Relaxed crystal structures

RbC2O2 (C2/m), relaxed in r2SCAN:
{"group": "C2/m", "cell": {"a": 10.574, "b": 6.811, "c": 4.552, "beta": 92.52}, "sites": [["Rb", "4i", 0.154, 0, 0.2944], ["C", "8j", 0.0508, 0.3917, 0.894], ["O", "8j", 0.1115, 0.2598, 0.7708]]}

Rb(O2)3 (C2/c), relaxed in r2SCAN:
{"group": "C2/c", "cell": {"a": 8.536, "b": 5.538, "c": 10.025, "beta": 66.55}, "sites": [["Rb", "4e", 0, 0.108, 0.25], ["O", "8f", 0.1131, 0.2938, 0.9378], ["O", "8f", 0.2385, 0.1765, 0.4593], ["O", "8f", 0.4025, -0.061, 0.6526]]}

Rb3(CO3)2 (Pnnm), relaxed in r2SCAN:
{"group": "Pnnm", "cell": {"a": 5.444, "b": 7.512, "c": 10.45}, "sites": [["Rb", "2a", 0, 0, 0], ["Rb", "4f", 0, 0.5, 0.188], ["C", "4g", 0.4821, 0.266, 0], ["O", "4g", 0.2911, 0.6901, 0], ["O", "8h", 0.1313, 0.7416, 0.3939]]}

RbC3O3 (C2/m), relaxed in r2SCAN:
{"group": "C2/m", "cell": {"a": 12.463, "b": 8.404, "c": 3.775, "beta": 97.93}, "sites": [["Rb", "4i", 0.1622, 0, 0.5878], ["C", "4g", 0, 0.3233, 0], ["C", "8j", 0.089, 0.4119, 0.8686], ["O", "4g", 0, 0.1755, 0], ["O", "8j", 0.1643, 0.3397, 0.7569]]}

RbCO (I4/mmm), relaxed in r2SCAN:
{"group": "I4/mmm", "cell": {"a": 4.13, "c": 13.003}, "sites": [["Rb", "4e", 0, 0, 0.1389], ["C", "4e", 0, 0, 0.4526], ["O", "4e", 0, 0, 0.353]]}
